Relaxed point defects in Cu3Sn (Cmcm)

Each is one defect in a periodic cell, named by the atoms that it adds and removes. Nearby atoms may have rearranged, and its site needn't be the most stable one. Unless it was free, the lattice is the bulk crystal's, which may come from another functional.

One interstitial H atom (Cu48HSn16), relaxed in r2SCAN with the lattice free:
65
Lattice="0.001 -0.0017 -8.5164 5.5117 0.008 12.7739 2.7373 -19.2013 -0.0041" pbc="T T T"
Cu 2.74 -17.698 -7.483
H 0.004 -0.001 -6.389
Sn 2.743 -15.999 -5.309
Sn 2.753 -11.252 -5.328
Cu 1.399 -8.863 -5.327
Cu 1.407 -4.046 -5.322
Cu 2.739 -17.766 -3.201
Cu 4.174 -15.126 -3.2
Cu 2.742 -12.991 -3.2
Cu 2.747 -8.178 -3.197
Cu 1.364 -5.55 -3.198
Cu 2.757 -3.357 -3.195
Cu 1.308 -0.749 -3.198
Cu 4.052 -18.45 -1.069
Sn 2.744 -16.009 -1.096
Cu 4.111 -13.652 -1.068
Sn 2.751 -11.251 -1.069
Cu 1.399 -8.86 -1.067
Cu 4.107 -8.862 -1.068
Sn 2.761 -6.462 -1.067
Cu 1.438 -4.073 -1.067
Sn 2.747 -1.655 -1.068
Cu 1.338 -0.755 1.047
Sn 5.51 -17.54 1.059
Cu 4.144 -15.151 1.056
Cu 2.74 -12.998 1.059
Sn 5.496 -12.732 1.058
Cu 4.15 -10.333 1.059
Cu 2.747 -8.175 1.062
Cu 1.368 -5.552 1.064
Cu 4.146 -5.543 1.059
Cu 2.754 -3.353 1.063
Cu 4.205 -0.744 1.061
Cu 4.072 -18.442 3.202
Cu 6.949 -18.445 3.189
Cu 5.5 -15.838 3.187
Cu 4.113 -13.649 3.185
Cu 6.894 -13.644 3.189
Cu 5.51 -11.017 3.188
Cu 4.106 -8.861 3.189
Sn 2.755 -6.46 3.192
Cu 5.515 -6.204 3.191
Cu 4.083 -4.068 3.192
Sn 2.773 -1.652 3.193
Sn 5.484 -17.541 5.315
Cu 6.851 -15.149 5.313
Sn 5.501 -12.733 5.316
Cu 4.15 -10.332 5.318
Cu 6.859 -10.332 5.318
Sn 5.504 -7.942 5.32
Cu 4.143 -5.544 5.323
Sn 5.515 -3.196 5.301
Cu 4.185 -0.751 5.306
Cu 5.502 -15.84 7.445
Cu 6.888 -13.641 7.443
Cu 5.509 -11.018 7.445
Cu 5.517 -6.195 7.449
Cu 6.918 -18.438 7.461
Cu 4.112 -4.042 7.451
Cu 5.518 -1.497 7.474
Cu 6.818 -15.12 9.574
Cu 6.857 -10.333 9.575
Sn 5.505 -7.942 9.577
Sn 5.512 -3.184 9.604
Cu 5.517 -1.427 11.708
